Relaxed point defects in In10Sn6S21 (P1)

Each is one defect in a periodic cell, named by the atoms that it adds and removes. Nearby atoms may have rearranged, and its site needn't be the most stable one. Unless it was free, the lattice is the bulk crystal's, which may come from another functional.

One interstitial S atom (In60S127Sn36, charge -2), relaxed in r2SCAN:
223
Lattice="11.6643 -0.0138 -0.0087 0.1154 15.8142 0.0365 0.2044 2.7185 27.876" pbc="T T T"
S 2.104 13.993 0.209
S 6.001 14.002 0.24
S 9.874 14.039 0.2
S 9.91 9.87 0.696
S 2.08 9.981 0.834
S 5.984 10.013 0.977
Sn 0.172 11.815 0.968
Sn 4.058 11.825 1.035
Sn 7.999 11.797 1.009
S 0.13 6.847 1.758
S 7.887 6.849 1.753
S 3.997 6.854 1.88
S 2.027 3.667 2.412
S 5.914 3.673 2.408
S 9.806 3.666 2.414
S 0.061 0.273 2.56
S 3.941 0.274 2.576
S 7.82 0.278 2.565
In 9.839 8.272 2.686
In 2.01 8.329 2.763
In 5.989 8.285 2.797
In 3.97 4.926 3.527
In 0.096 4.974 3.494
In 7.861 4.966 3.481
In 1.999 1.533 3.617
In 5.881 1.541 3.623
In 9.78 1.516 3.587
S 2.076 12.891 3.74
S 5.96 12.884 3.736
S 9.853 12.898 3.738
S 3.956 9.596 4.135
S 7.919 9.625 4.11
S 11.725 9.606 4.081
In 0.143 14.381 4.746
In 4.035 14.374 4.742
In 7.926 14.378 4.737
S 2.019 6.532 4.835
S 5.953 6.543 4.83
S 9.82 6.52 4.821
S 0.093 3.519 5.621
S 3.981 3.454 5.589
S 7.852 3.513 5.611
In 2.103 11.3 5.669
In 5.973 11.312 5.674
In 9.855 11.291 5.658
S 2.106 15.934 5.685
S 6.002 15.933 5.685
S 9.888 15.952 5.676
In 7.891 8.022 6.123
In 11.754 8.013 6.105
In 3.972 8.03 6.172
S 0.141 12.619 6.766
S 4.025 12.625 6.783
S 7.916 12.622 6.77
In 2.046 4.724 6.902
In 5.909 4.715 6.912
In 9.807 4.723 6.902
S 2.02 9.329 7.189
S 5.945 9.327 7.17
S 9.832 9.317 7.186
S 3.979 6.155 7.906
S 7.864 6.194 7.934
S 11.756 6.191 7.928
Sn 7.665 1.174 8.524
Sn 11.555 1.175 8.518
Sn 3.778 1.21 8.559
S 5.809 3.122 8.937
S 9.696 3.123 8.931
S 1.922 3.158 8.95
S 2.076 14.79 9.143
S 5.965 14.788 9.138
S 9.863 14.807 9.116
In 11.776 12.943 9.345
In 3.994 12.939 9.378
In 7.885 12.948 9.358
S 2.048 11.313 9.885
S 5.949 11.31 9.885
S 9.832 11.321 9.855
Sn 11.755 8.13 10.032
Sn 7.893 8.134 10.067
Sn 4.014 8.395 10.283
Sn 7.271 4.162 10.902
Sn 11.157 4.152 10.89
Sn 3.367 4.326 10.851
S 9.836 6.71 11.094
S 2.065 6.8 11.148
S 5.943 6.787 11.141
S 3.862 1.335 11.213
S 7.743 1.331 11.2
S 11.637 1.315 11.195
In 9.828 15.442 11.62
In 2.069 15.457 11.634
In 5.926 15.46 11.631
S 3.991 13.575 11.995
S 7.899 13.594 11.974
S 11.756 13.578 11.986
In 9.897 11.379 12.347
In 2.143 11.301 12.384
In 5.963 11.275 12.385
S 4.044 9.644 12.689
S 7.969 9.716 12.706
S 11.816 9.708 12.701
S 9.885 3.872 13.273
S 2.131 3.952 13.266
S 6.022 3.977 13.286
Sn 0.636 6.124 13.642
Sn 8.425 6.076 13.698
Sn 4.553 6.187 13.667
S 2.074 15.722 14.182
S 5.949 15.724 14.177
S 9.847 15.706 14.175
Sn 8.342 2.227 14.641
Sn 0.562 2.315 14.631
Sn 4.43 2.369 14.636
In 7.905 13.967 14.644
S 2.086 12.202 14.742
S 5.975 12.203 14.727
S 9.854 12.205 14.735
In 4.049 13.967 14.676
In 11.841 13.953 14.661
S 2.086 7.779 15.218
S 6.074 7.801 15.248
S 9.904 7.824 15.269
Sn 0.243 9.733 15.404
Sn 8.011 9.743 15.395
S 4.104 4.899 16.142
Sn 4.136 9.506 16.107
S 0.184 4.899 16.166
S 8.009 4.906 16.166
S 9.836 1.891 16.941
S 2.072 1.896 16.954
S 5.932 1.894 16.954
S 7.953 14.386 17.21
S 11.867 14.361 17.236
In 2.116 6.241 17.283
In 6.041 6.24 17.296
In 9.91 6.267 17.33
S 4.081 14.362 17.266
S 9.856 10.813 17.811
S 5.967 10.851 17.831
S 2.031 10.819 17.859
In 7.93 3.144 18.268
In 0.197 3.179 18.278
In 4.062 3.159 18.298
S 4.068 7.862 18.297
In 2.149 15.646 18.59
In 6.042 15.646 18.59
In 9.923 15.642 18.557
S 7.928 7.593 18.78
S 11.813 7.587 18.759
In 7.98 12.325 18.802
In 3.991 12.29 18.857
In 11.766 12.292 18.852
S 2.157 4.624 19.243
S 6.016 4.606 19.244
S 9.892 4.566 19.241
In 2.076 9.315 19.921
In 5.954 9.324 19.861
In 9.857 9.306 19.851
S 4.119 16.907 19.912
S 8.003 16.906 19.893
S 11.895 16.913 19.885
S 6.037 13.583 20.132
S 9.889 13.626 20.112
S 2.102 13.609 20.163
S 3.995 10.672 20.896
S 7.911 10.672 20.885
S 11.765 10.666 20.945
Sn 7.862 5.995 21.118
Sn 11.814 6.015 21.101
Sn 3.956 5.798 21.771
S 5.928 7.727 21.841
S 9.851 7.7 21.836
S 2.085 7.689 21.855
S 9.892 3.276 22.327
S 2.131 3.293 22.374
S 6.022 3.254 22.364
Sn 7.563 13.191 22.377
Sn 3.647 13.226 22.473
In 8.099 17.335 22.534
In 4.193 17.362 22.543
In 11.925 17.355 22.513
Sn 11.484 12.973 22.602
S 2.272 15.632 23.075
S 6.18 15.594 23.079
S 10.046 15.613 23.089
Sn 7.407 9.334 23.495
S 5.862 11.568 23.53
Sn 11.269 9.153 23.731
S 1.957 11.729 23.82
Sn 3.563 9.605 23.965
S 9.837 11.479 23.99
S 4.042 5.795 24.398
S 7.94 5.789 24.409
S 11.785 5.774 24.444
In 9.861 4.13 24.708
In 5.991 4.176 24.738
In 2.096 4.19 24.756
S 4.244 17.788 25.225
S 0.361 17.859 25.203
S 8.113 17.852 25.216
In 2.283 15.929 25.63
In 10.097 15.909 25.637
In 6.218 15.936 25.651
S 1.796 8.536 25.793
S 6.255 8.671 25.842
S 9.919 8.526 26.005
S 4.359 14.225 26.146
S 0.4 14.284 26.145
Sn 5.99 12.023 26.192
S 8.172 14.277 26.166
S 3.842 10.673 26.475
Sn 9.014 11.176 26.494
Sn 1.307 11.32 26.501
Sn 7.911 6.958 26.784
Sn 11.8 6.855 26.876
S 2.175 4.346 27.294
S 9.93 4.34 27.271
S 6.023 4.351 27.281
Sn 4.059 8.136 27.256
In 7.983 2.701 27.787
In 0.352 18.518 27.817
In 4.237 18.501 27.835

One interstitial S atom (In60S127Sn36, charge -1, atomic moments summing to 0.7 μB), relaxed in r2SCAN:
223
Lattice="11.6643 -0.0138 -0.0087 0.1154 15.8142 0.0365 0.2044 2.7185 27.876" pbc="T T T"
S 2.07 13.934 0.207
S 9.852 14.014 0.179
S 5.995 13.997 0.255
S 9.887 9.72 0.52
S 2.1 9.984 0.806
S 5.955 9.972 0.89
Sn 8.013 11.72 0.922
Sn 0.15 11.755 0.874
Sn 4.037 11.84 1.044
S 0.139 6.813 1.734
S 7.871 6.798 1.707
S 3.991 6.821 1.846
S 2.026 3.647 2.399
S 5.907 3.648 2.396
S 9.808 3.648 2.401
S 0.053 0.256 2.563
S 3.934 0.257 2.569
S 7.819 0.269 2.568
In 9.829 8.229 2.633
In 2.006 8.316 2.746
In 5.984 8.241 2.768
In 3.967 4.907 3.52
In 7.857 4.933 3.468
In 0.098 4.954 3.483
In 1.995 1.525 3.62
In 5.875 1.532 3.63
In 9.777 1.517 3.598
S 2.072 12.867 3.723
S 5.958 12.859 3.723
S 9.847 12.887 3.729
S 7.915 9.577 4.016
S 11.704 9.576 4.015
S 3.972 9.562 4.078
In 0.142 14.37 4.74
In 4.033 14.362 4.73
In 7.92 14.366 4.732
S 2.02 6.515 4.81
S 5.955 6.509 4.8
S 9.812 6.488 4.79
S 3.978 3.438 5.586
S 0.096 3.503 5.611
S 7.849 3.487 5.602
In 2.096 11.327 5.679
In 5.968 11.331 5.683
In 9.862 11.315 5.665
S 2.105 15.917 5.677
S 5.995 15.916 5.681
S 9.886 15.935 5.671
In 3.973 8.017 6.138
In 7.889 8.008 6.065
In 11.745 8.002 6.057
S 0.138 12.626 6.775
S 4.023 12.628 6.786
S 7.916 12.623 6.773
In 2.045 4.72 6.895
In 5.91 4.707 6.906
In 9.805 4.709 6.882
S 2.015 9.328 7.137
S 5.951 9.321 7.123
S 9.822 9.314 7.132
S 3.979 6.156 7.88
S 7.866 6.2 7.902
S 11.747 6.199 7.901
Sn 7.667 1.176 8.532
Sn 11.552 1.174 8.529
Sn 3.781 1.21 8.571
S 5.808 3.124 8.937
S 9.694 3.125 8.924
S 1.921 3.161 8.951
S 5.968 14.787 9.15
S 9.859 14.804 9.122
S 2.073 14.787 9.155
In 3.993 12.942 9.391
In 7.887 12.945 9.37
In 11.773 12.942 9.363
S 2.045 11.307 9.885
S 5.946 11.303 9.882
S 9.832 11.311 9.851
Sn 7.889 8.12 10.044
Sn 11.75 8.115 10.011
Sn 4.005 8.392 10.292
Sn 7.256 4.164 10.905
Sn 11.146 4.157 10.886
Sn 3.359 4.326 10.856
S 9.834 6.709 11.083
S 2.051 6.796 11.138
S 5.944 6.789 11.133
S 3.857 1.337 11.225
S 7.738 1.331 11.209
S 11.634 1.317 11.206
In 9.828 15.441 11.632
In 2.065 15.454 11.646
In 5.922 15.457 11.644
S 3.986 13.558 12.01
S 7.9 13.592 11.989
S 11.753 13.571 12.003
In 9.89 11.38 12.347
In 2.137 11.297 12.39
In 5.96 11.277 12.386
S 4.043 9.642 12.694
S 7.965 9.716 12.712
S 11.81 9.707 12.709
S 2.13 3.945 13.272
S 9.89 3.88 13.279
S 6.023 3.976 13.299
Sn 0.638 6.122 13.659
Sn 8.429 6.089 13.7
Sn 4.555 6.196 13.666
S 2.07 15.71 14.195
S 5.942 15.712 14.19
S 9.842 15.701 14.187
Sn 8.335 2.242 14.632
Sn 0.55 2.312 14.62
Sn 4.418 2.369 14.622
S 5.974 12.196 14.733
S 9.852 12.202 14.745
In 4.047 13.96 14.692
In 7.903 13.969 14.655
In 11.838 13.951 14.675
S 2.088 12.196 14.754
S 2.083 7.797 15.23
S 6.067 7.81 15.257
S 9.896 7.84 15.272
Sn 0.235 9.745 15.397
Sn 8.002 9.759 15.388
Sn 4.131 9.512 16.098
S 0.186 4.917 16.183
S 4.095 4.91 16.152
S 8.003 4.926 16.172
S 2.062 1.904 16.962
S 5.927 1.902 16.963
S 9.828 1.899 16.951
S 7.943 14.398 17.228
In 2.119 6.266 17.294
In 6.029 6.251 17.304
In 9.91 6.281 17.334
S 4.077 14.369 17.297
S 11.866 14.364 17.253
S 2.027 10.827 17.908
S 9.855 10.821 17.852
S 5.971 10.873 17.854
In 0.189 3.179 18.274
In 4.052 3.163 18.288
In 7.926 3.154 18.263
S 4.072 7.885 18.319
In 9.917 15.649 18.562
In 2.141 15.664 18.607
In 6.041 15.666 18.61
S 7.927 7.612 18.795
S 11.807 7.607 18.784
In 7.982 12.346 18.821
In 3.993 12.296 18.867
In 11.754 12.31 18.871
S 2.15 4.64 19.245
S 9.897 4.585 19.246
S 6.015 4.618 19.251
In 5.965 9.336 19.872
In 9.845 9.314 19.886
S 4.107 16.921 19.932
S 8.001 16.926 19.906
S 11.885 16.927 19.897
In 2.092 9.33 19.96
S 9.886 13.644 20.131
S 2.104 13.618 20.18
S 6.057 13.607 20.165
S 4.025 10.699 20.938
S 7.909 10.688 20.932
S 11.765 10.672 20.999
Sn 7.867 6.007 21.087
Sn 11.822 6.027 21.079
Sn 3.97 5.813 21.777
S 2.096 7.699 21.878
S 5.945 7.743 21.865
S 9.853 7.712 21.874
S 9.895 3.324 22.344
S 2.124 3.325 22.392
S 6.01 3.289 22.392
Sn 3.664 13.278 22.44
Sn 7.594 13.293 22.398
In 4.18 17.391 22.544
In 8.099 17.386 22.535
In 11.912 17.389 22.499
Sn 11.527 12.923 22.661
S 6.18 15.63 23.081
S 2.261 15.657 23.053
S 10.028 15.651 23.064
Sn 7.469 9.321 23.468
S 5.92 11.61 23.618
Sn 11.331 9.154 23.713
S 2.021 11.736 23.827
Sn 3.633 9.595 23.959
S 9.891 11.429 24.101
S 4.045 5.816 24.412
S 7.97 5.818 24.43
S 11.799 5.828 24.494
In 9.88 4.17 24.726
In 2.094 4.224 24.769
In 6.009 4.228 24.753
S 4.217 17.777 25.242
S 0.343 17.878 25.206
S 8.108 17.879 25.22
In 10.07 15.934 25.599
In 2.228 15.976 25.593
In 6.21 15.996 25.646
S 1.881 8.54 25.843
S 6.296 8.629 25.833
S 9.948 8.55 26.056
S 0.376 14.285 26.076
S 8.113 14.279 26.104
Sn 5.93 12.133 26.184
S 4.364 14.239 26.154
S 3.914 10.644 26.466
Sn 8.904 10.992 26.505
Sn 1.361 11.303 26.487
Sn 7.931 6.936 26.823
Sn 11.87 6.871 26.939
S 2.168 4.317 27.308
S 6.014 4.35 27.287
S 9.937 4.336 27.288
Sn 4.152 8.069 27.269
In 7.98 2.707 27.8
In 0.334 18.499 27.834
In 4.236 18.485 27.846

One interstitial Sn atom (In60S126Sn37, charge +4), relaxed in r2SCAN:
223
Lattice="11.6643 -0.0138 -0.0087 0.1154 15.8142 0.0365 0.2044 2.7185 27.876" pbc="T T T"
In 3.915 0.011 0.038
S 9.788 13.916 0.184
S 5.922 13.973 0.248
S 2.057 13.97 0.275
S 5.956 9.668 0.457
S 2.036 9.834 0.544
S 9.839 9.837 0.519
Sn 4.122 11.674 0.758
Sn 8.018 11.893 0.937
Sn 0.268 11.905 0.996
S 0.099 6.805 1.634
S 3.982 6.824 1.577
S 7.851 6.767 1.635
S 9.788 3.624 2.347
S 2.043 3.664 2.375
S 5.881 3.654 2.376
S 0.033 0.301 2.589
S 3.908 0.318 2.616
S 7.803 0.283 2.576
In 9.803 8.217 2.572
In 2.009 8.282 2.624
In 5.956 8.262 2.634
In 7.859 4.943 3.417
In 0.065 4.959 3.398
In 3.969 4.911 3.515
In 1.956 1.598 3.703
In 5.876 1.568 3.668
In 9.747 1.552 3.652
S 2.048 12.881 3.688
S 5.953 12.879 3.693
S 9.822 12.875 3.682
S 7.884 9.542 3.89
S 11.732 9.549 3.896
S 3.981 9.567 3.853
S 2.111 6.493 4.682
S 5.86 6.482 4.696
S 9.815 6.485 4.721
In 0.137 14.393 4.71
In 4.03 14.382 4.695
In 7.895 14.386 4.71
S 0.105 3.493 5.506
S 7.852 3.486 5.525
S 3.975 3.428 5.617
In 2.059 11.378 5.664
In 5.953 11.382 5.668
In 9.845 11.37 5.659
S 2.117 15.919 5.709
S 5.979 15.926 5.699
S 9.882 15.907 5.68
In 3.978 8.033 5.946
In 7.885 8.046 5.981
In 11.728 8.044 5.976
S 4.005 12.659 6.742
S 7.903 12.654 6.747
S 11.787 12.657 6.74
In 2.028 4.739 6.832
In 9.806 4.722 6.824
In 5.924 4.732 6.867
S 2.043 9.323 7.019
S 5.919 9.322 7.015
S 9.811 9.339 7.055
S 3.973 6.227 7.841
S 7.87 6.233 7.798
S 11.757 6.222 7.784
Sn 3.75 1.203 8.41
Sn 11.52 1.111 8.451
Sn 7.655 1.169 8.48
S 9.716 3.105 8.843
S 5.811 3.141 8.894
S 1.916 3.154 8.874
S 5.974 14.79 9.137
S 9.886 14.796 9.13
S 2.132 14.83 9.16
In 4.022 12.946 9.347
In 7.895 12.925 9.351
In 11.793 12.942 9.354
S 2.074 11.322 9.827
S 5.958 11.289 9.831
S 9.857 11.303 9.829
Sn 11.759 8.21 10.02
Sn 4.031 8.264 9.999
Sn 7.933 8.231 10.054
Sn 3.394 4.382 10.655
Sn 7.326 4.147 10.826
Sn 11.232 4.06 10.818
S 2.079 6.818 11.046
S 5.956 6.801 11.026
S 9.849 6.77 11.081
S 7.764 1.339 11.165
S 11.657 1.331 11.161
S 3.914 1.365 11.307
In 5.985 15.432 11.614
In 2.093 15.467 11.643
In 9.845 15.469 11.622
S 4.021 13.545 11.994
S 7.927 13.551 11.967
S 11.799 13.582 11.975
In 2.139 11.402 12.332
In 6.016 11.384 12.331
In 9.907 11.393 12.33
S 4.075 9.741 12.697
S 7.97 9.738 12.683
S 0.189 9.751 12.688
S 2.099 3.986 13.13
S 6.028 3.973 13.171
S 9.929 3.901 13.262
Sn 4.676 6.242 13.498
Sn 8.557 6.187 13.586
Sn 0.751 6.272 13.591
Sn 4.216 2.235 13.93
S 2.082 15.727 14.183
S 6.009 15.689 14.163
S 9.85 15.728 14.166
Sn 0.426 2.489 14.539
Sn 8.252 2.31 14.592
S 2.099 12.204 14.75
S 5.989 12.188 14.744
S 9.891 12.221 14.745
In 4.061 13.995 14.664
In 7.949 13.972 14.679
In 11.842 13.989 14.679
S 6.053 7.897 15.234
S 9.939 7.848 15.253
S 2.145 7.911 15.271
Sn 0.253 9.824 15.379
Sn 4.141 9.814 15.386
Sn 8.014 9.768 15.369
S 4.118 5.098 16.146
S 0.269 4.965 16.172
S 8.013 4.956 16.181
S 9.842 1.879 16.941
S 2.089 1.902 16.959
S 5.957 1.89 16.976
S 4.101 14.409 17.242
In 6.092 6.327 17.288
In 9.961 6.272 17.285
In 2.167 6.36 17.34
S 8.001 14.351 17.287
S 11.862 14.353 17.288
In 4.059 3.272 17.926
S 9.914 10.726 17.879
S 6.039 10.87 17.943
S 2.115 10.875 17.956
In 7.937 3.145 18.218
In 0.167 3.159 18.215
In 2.139 15.672 18.522
In 6.089 15.687 18.537
In 9.94 15.655 18.655
S 0.184 7.622 18.847
S 7.909 7.649 18.837
In 4.089 12.326 18.81
In 8.083 12.26 18.834
In 11.764 12.253 18.84
S 4.039 7.698 18.878
S 2.204 4.588 19.227
S 6.02 4.628 19.225
S 9.927 4.612 19.23
S 8.026 16.979 19.941
S 11.913 16.976 19.911
In 2.131 9.338 19.983
In 6.065 9.334 19.962
In 9.937 9.327 19.984
S 4.136 16.763 20.135
S 9.942 13.597 20.177
S 2.251 13.709 20.182
S 5.983 13.695 20.162
Sn 3.924 5.945 20.99
Sn 7.803 5.974 21.031
S 4.1 10.73 21.024
S 7.986 10.735 21.011
S 11.88 10.728 21.012
Sn 11.713 5.973 21.111
Sn 4.135 14.656 21.644
S 2.069 7.669 21.936
S 5.968 7.717 21.954
S 9.854 7.734 21.954
S 2.055 3.537 22.439
S 6.11 3.542 22.433
S 9.91 3.475 22.46
In 8.127 17.491 22.507
In 11.913 17.493 22.495
In 4.194 17.835 22.642
Sn 8.05 12.828 22.692
Sn 0.267 12.882 22.727
S 10.034 15.738 23.035
S 6.007 15.855 23.029
Sn 4.117 12.21 23.104
S 2.332 15.859 23.063
Sn 7.408 8.867 23.899
Sn 11.235 9.118 23.875
Sn 3.565 8.528 23.988
S 9.999 11.607 24.034
S 2.083 11.413 24.162
S 6.162 11.431 24.183
S 0.216 5.984 24.633
S 4.054 5.911 24.678
S 7.934 6.006 24.67
In 9.921 4.415 24.775
In 2.075 4.247 24.868
In 6.08 4.249 24.856
S 7.989 17.823 25.225
S 0.406 17.829 25.269
S 4.196 18.025 25.309
In 10.039 15.96 25.548
In 6.086 15.994 25.625
In 2.332 15.989 25.654
S 4.215 14.317 25.99
S 0.353 14.333 26.106
S 8.078 14.309 26.086
S 6.013 8.54 26.24
S 9.958 8.645 26.158
S 2.243 8.518 26.297
Sn 0.475 11.715 26.614
Sn 8.218 11.673 26.596
Sn 11.834 7.044 27.112
Sn 4.383 10.659 27.058
Sn 4.061 6.804 27.234
Sn 8.043 7.071 27.183
S 9.929 4.268 27.301
S 2.16 4.368 27.413
S 6.07 4.374 27.393
In 0.347 18.502 27.895
In 8.081 18.481 27.876

One interstitial Sn atom (In60S126Sn37, charge +2), relaxed in r2SCAN:
223
Lattice="11.6643 -0.0138 -0.0087 0.1154 15.8142 0.0365 0.2044 2.7185 27.876" pbc="T T T"
S 2.032 13.976 0.223
S 5.943 13.998 0.213
S 9.783 13.984 0.211
S 5.877 9.845 0.506
S 9.82 9.841 0.525
S 2.039 10.032 0.846
Sn 7.898 11.637 0.976
Sn 11.718 11.714 1.098
Sn 4.03 11.75 1.131
S 7.839 6.795 1.654
S 0.146 6.859 1.692
S 3.867 6.85 1.699
S 1.985 3.673 2.378
S 5.851 3.681 2.368
S 9.791 3.679 2.368
S 3.909 0.298 2.577
S 7.791 0.316 2.589
S 11.668 0.289 2.569
In 5.92 8.298 2.554
In 9.755 8.306 2.556
In 2.015 8.447 2.872
In 7.821 4.973 3.415
In 0.069 4.981 3.472
In 3.917 4.97 3.464
In 1.96 1.559 3.62
In 5.847 1.588 3.644
In 9.735 1.581 3.641
S 2.05 12.895 3.749
S 5.942 12.93 3.733
S 9.814 12.919 3.731
S 7.826 9.604 3.905
S 4.044 9.636 3.991
S 11.647 9.624 3.976
S 5.864 6.54 4.719
S 9.825 6.545 4.705
In 4.01 14.416 4.736
In 7.893 14.42 4.747
In 11.783 14.403 4.724
S 2.008 6.559 4.771
S 7.837 3.517 5.523
S 0.071 3.531 5.591
S 3.936 3.52 5.58
In 5.949 11.382 5.674
In 9.833 11.393 5.689
S 2.079 15.964 5.685
S 5.962 15.973 5.696
S 9.868 15.961 5.689
In 2.056 11.442 5.761
In 4.001 8.059 6.043
In 7.841 8.059 5.968
In 11.695 8.051 6.029
In 5.898 4.746 6.839
In 9.782 4.741 6.839
S 4.023 12.687 6.795
S 7.887 12.675 6.782
S 11.76 12.685 6.795
In 2.011 4.758 6.898
S 2.02 9.35 7.058
S 5.94 9.356 7.095
S 9.761 9.351 7.08
S 7.849 6.241 7.8
S 3.967 6.243 7.866
S 11.728 6.239 7.86
Sn 3.801 1.209 8.545
Sn 7.685 1.189 8.534
Sn 11.567 1.187 8.533
S 1.926 3.169 8.929
S 5.822 3.158 8.886
S 9.7 3.156 8.888
S 2.09 14.812 9.167
S 5.98 14.811 9.162
S 9.869 14.807 9.162
In 4.015 12.957 9.397
In 7.903 12.95 9.386
In 11.789 12.95 9.399
S 2.07 11.318 9.874
S 5.961 11.316 9.878
S 9.847 11.311 9.873
Sn 11.775 8.149 10.024
Sn 4.007 8.176 10.047
Sn 7.889 8.187 10.036
Sn 7.264 4.227 10.832
Sn 11.15 4.223 10.827
Sn 3.381 4.253 10.849
S 2.066 6.758 11.08
S 5.963 6.761 11.071
S 9.832 6.752 11.069
S 11.646 1.349 11.224
S 3.88 1.357 11.232
S 7.765 1.354 11.223
In 2.072 15.48 11.643
In 5.963 15.471 11.641
In 9.845 15.465 11.646
S 4.01 13.575 12.025
S 7.899 13.57 12.026
S 11.781 13.566 12.026
In 2.132 11.374 12.373
In 6.021 11.377 12.376
In 9.909 11.376 12.372
S 0.185 9.739 12.739
S 4.076 9.731 12.725
S 7.963 9.73 12.73
S 2.17 3.962 13.282
S 6.067 3.952 13.284
S 9.944 3.956 13.275
Sn 0.685 6.142 13.685
Sn 4.574 6.133 13.697
Sn 8.46 6.14 13.667
S 2.079 15.712 14.194
S 5.973 15.707 14.194
S 9.857 15.7 14.203
Sn 0.559 2.301 14.523
Sn 4.452 2.294 14.523
Sn 8.335 2.311 14.526
In 4.062 13.974 14.7
In 7.95 13.969 14.723
In 11.835 13.964 14.712
S 2.106 12.212 14.778
S 5.992 12.205 14.785
S 9.879 12.194 14.785
S 2.155 7.857 15.276
S 6.041 7.854 15.277
S 9.925 7.861 15.267
Sn 0.249 9.769 15.419
Sn 4.134 9.759 15.416
Sn 8.02 9.767 15.419
S 0.244 4.978 16.192
S 4.138 4.972 16.189
S 8.02 4.968 16.193
S 2.063 1.867 16.92
S 5.95 1.866 16.926
S 9.838 1.871 16.941
In 9.95 6.316 17.323
S 7.949 14.325 17.329
S 11.837 14.327 17.314
S 4.067 14.374 17.293
In 2.181 6.312 17.35
In 6.059 6.319 17.352
S 2.217 10.826 17.914
S 9.951 10.777 17.945
S 6.051 10.798 17.965
In 0.183 3.124 18.18
In 4.059 3.115 18.183
In 7.934 3.116 18.174
In 6.019 15.643 18.606
In 9.901 15.632 18.604
In 2.123 15.653 18.598
S 0.205 7.608 18.809
S 4.064 7.585 18.833
S 7.941 7.588 18.822
In 0.254 12.233 18.906
In 8.032 12.228 18.949
In 4.146 12.295 18.865
S 2.166 4.549 19.228
S 6.043 4.56 19.232
S 9.953 4.586 19.23
In 2.181 9.332 19.944
S 4.1 16.931 19.902
S 7.989 16.93 19.898
S 11.878 16.926 19.896
In 6.128 9.356 20.04
In 9.981 9.41 20.08
S 2.202 13.602 20.18
S 6.027 13.597 20.212
S 9.945 13.604 20.216
Sn 11.773 5.894 20.926
Sn 7.892 5.895 20.969
Sn 4.005 5.938 21.06
S 4.141 10.639 21.113
S 0.306 10.708 21.051
S 8.036 10.702 21.097
S 5.994 7.634 21.925
S 9.912 7.583 21.861
S 2.16 7.709 21.93
S 2.138 3.344 22.386
S 6.037 3.326 22.369
S 9.93 3.346 22.362
Sn 0.849 13.28 22.44
Sn 8.616 13.37 22.542
In 0.323 17.436 22.495
In 4.196 17.434 22.494
In 8.101 17.448 22.481
Sn 4.74 13.38 22.565
S 2.216 15.663 23.053
S 6.101 15.676 23.076
S 9.977 15.683 23.062
Sn 3.757 9.272 23.411
Sn 7.636 8.516 23.948
Sn 11.528 8.459 23.903
S 2.286 11.732 24.059
S 10.011 11.695 24.086
S 6.161 11.746 24.161
S 4.127 5.782 24.463
S 11.811 5.793 24.546
S 7.958 5.861 24.598
In 9.881 4.131 24.754
In 2.193 4.184 24.756
In 6.039 4.152 24.756
S 4.164 17.837 25.22
S 11.934 17.845 25.207
S 8.057 17.887 25.198
In 2.235 16.001 25.606
In 6.126 15.976 25.635
In 10.013 15.984 25.618
Sn 0.288 11.79 25.786
S 2.108 8.145 25.889
S 6.098 8.51 26.081
S 9.959 8.468 26.083
Sn 8.215 11.634 26.062
Sn 4.467 11.786 26.083
S 8.085 14.327 26.108
S 0.311 14.354 26.165
S 4.18 14.357 26.183
Sn 4.202 6.785 26.881
Sn 11.77 6.737 27.077
Sn 7.98 6.997 27.127
S 2.126 4.323 27.291
S 6.015 4.327 27.306
S 9.917 4.313 27.3
Sn 2.193 10.103 27.566
In 11.966 18.436 27.872
In 4.191 18.457 27.882
In 8.069 18.473 27.898
